Relaxed crystal structures

IrPS (P213), relaxed in PBE:
{"group": "P2_13", "cell": {"a": 5.691}, "sites": [["Ir", "4a", 0.0058, 0.0058, 0.0058], ["P", "4a", 0.6122, 0.6122, 0.6122], ["S", "4a", 0.3895, 0.3895, 0.3895]]}

TaP (P-6m2), relaxed in PBE:
{"group": "P-6m2", "cell": {"a": 3.319, "c": 3.337}, "sites": [["Ta", "1a", 0, 0, 0], ["P", "1d", "1/3", "2/3", 0.5]]}

IrPS (Pmn21), relaxed in PBE:
{"group": "Pmn2_1", "cell": {"a": 3.638, "b": 4.596, "c": 5.69}, "sites": [["Ir", "2a", 0, 0.7613, 0.002], ["P", "2a", 0, 0.9518, 0.3825], ["S", "2a", 0, 0.5622, 0.613]]}

Mo5P3S2 (P-6m2), relaxed in PBE:
{"group": "P-6m2", "cell": {"a": 3.25, "c": 15.933}, "sites": [["Mo", "2g", 0, 0, 0.0997], ["Mo", "2g", 0, 0, 0.3], ["Mo", "1b", 0, 0, 0.5], ["P", "1c", "1/3", "2/3", 0], ["S", "2h", "1/3", "2/3", 0.2005], ["P", "2h", "1/3", "2/3", 0.4005]]}

Ti2PS (P63/mmc), relaxed in PBE:
{"group": "P6_3/mmc", "cell": {"a": 3.517, "c": 11.597}, "sites": [["Ti", "4f", "1/3", "2/3", 0.112], ["P", "2a", 0, 0, 0], ["S", "2d", "1/3", "2/3", 0.75]]}
